Relaxed surfaces of ZrSnCdS4 (Imma)

Miller indices refer to the conventional cell with roughly a = 8.1 Å, b = 7.7 Å, c = 11.2 Å. A slab's termination, or an adsorbate's site, needn't be the most stable one. Unless it was free, the lattice is the bulk crystal's, which may come from another functional.

A (101) slab (8 Cd, 32 S, 8 Sn and 8 Zr atoms), relaxed in r2SCAN+rVV10:
56
Lattice="7.8727 0 0 0.4701 13.3535 0 0 0 27.7422" pbc="T T F"
Sn 5.945 9.826 7.486
S 3.432 4.06 9.039
S 4.27 11.042 9.005
S 6.088 7.764 9.061
S 7.692 10.844 9.101
S 1.777 0.982 9.203
S 5.519 0.889 9.325
S 7.752 4.41 9.272
S 1.819 7.553 9.285
Cd 5.48 5.282 9.838
Cd 2.022 11.978 9.904
Zr 3.616 2.021 10.529
Zr 1.791 5.355 10.529
Sn 7.639 2.098 10.59
Sn 3.944 8.694 10.561
Zr 7.906 8.661 10.631
Zr 5.957 12.137 10.634
S 1.858 10.047 11.806
S 3.945 6.306 11.873
S 6.003 9.842 12.025
S 1.825 3.229 12.062
S 4.151 13.201 12.134
S 5.44 3.055 12.188
S 8.034 6.642 12.247
S 7.783 13.039 12.16
Cd 5.913 5.36 13.197
Cd 2.015 12.135 13.282
Sn 5.628 1.01 13.828
Sn 2.282 7.739 13.914
Cd 1.997 3.389 14.545
Cd 6.365 9.967 14.46
S 7.749 2.107 15.495
S 2.47 5.694 15.555
S 4.229 8.902 15.608
S 0.597 9.064 15.583
S 6.084 5.52 15.68
S 2.377 12.26 15.717
S 3.965 2.443 15.87
S 6.522 12.055 15.936
Zr 0.004 0.088 17.111
Zr 2.423 9.966 17.108
Sn 3.966 0.055 17.181
Zr 6.118 3.394 17.213
Sn 0.271 6.651 17.152
Zr 4.294 6.728 17.213
Cd 6.358 10.125 17.839
Cd 2.429 3.467 17.904
S 2.391 7.86 18.417
S 6.09 1.196 18.458
S 0.158 4.34 18.47
S 6.132 7.767 18.539
S 0.687 11.259 18.641
S 1.822 0.985 18.682
S 4.478 4.689 18.704
S 4.109 11.06 18.737
Sn 2.435 12.277 20.256

A (101) slab (4 Cd, 16 S, 4 Sn and 4 Zr atoms), relaxed in r2SCAN+rVV10 with the first 11 atoms held:
28
Lattice="7.634 0 0 3.817 6.8855 0 0 0 26.9133" pbc="T T F"
S 5.726 3.212 12.119
S 3.854 6.374 12.094
S 7.597 6.374 12.094
S 1.909 3.351 12.212
Cd 1.909 0.902 13.042
Sn 9.543 5.58 13.871
Cd 5.726 3.373 14.7
S 5.726 0.923 15.53
S 1.909 1.062 15.623
S 3.854 4.786 15.648
S 7.597 4.786 15.648
Sn 5.726 3.063 7.581
S 3.832 2.216 9.114
S 7.619 2.216 9.114
S 5.726 5.166 9.118
S 9.543 5.311 9.311
Cd 1.909 0.701 9.95
Sn 5.726 0.804 10.672
Zr 3.778 4.276 10.668
Zr 7.673 4.276 10.668
Sn 1.909 3.397 17.119
Zr 3.825 0.031 17.17
Zr 7.627 0.031 17.17
Cd 5.726 3.617 18.153
S 9.543 5.783 18.395
S 3.751 2.153 18.486
S 7.7 2.153 18.486
S 5.726 6.046 18.609
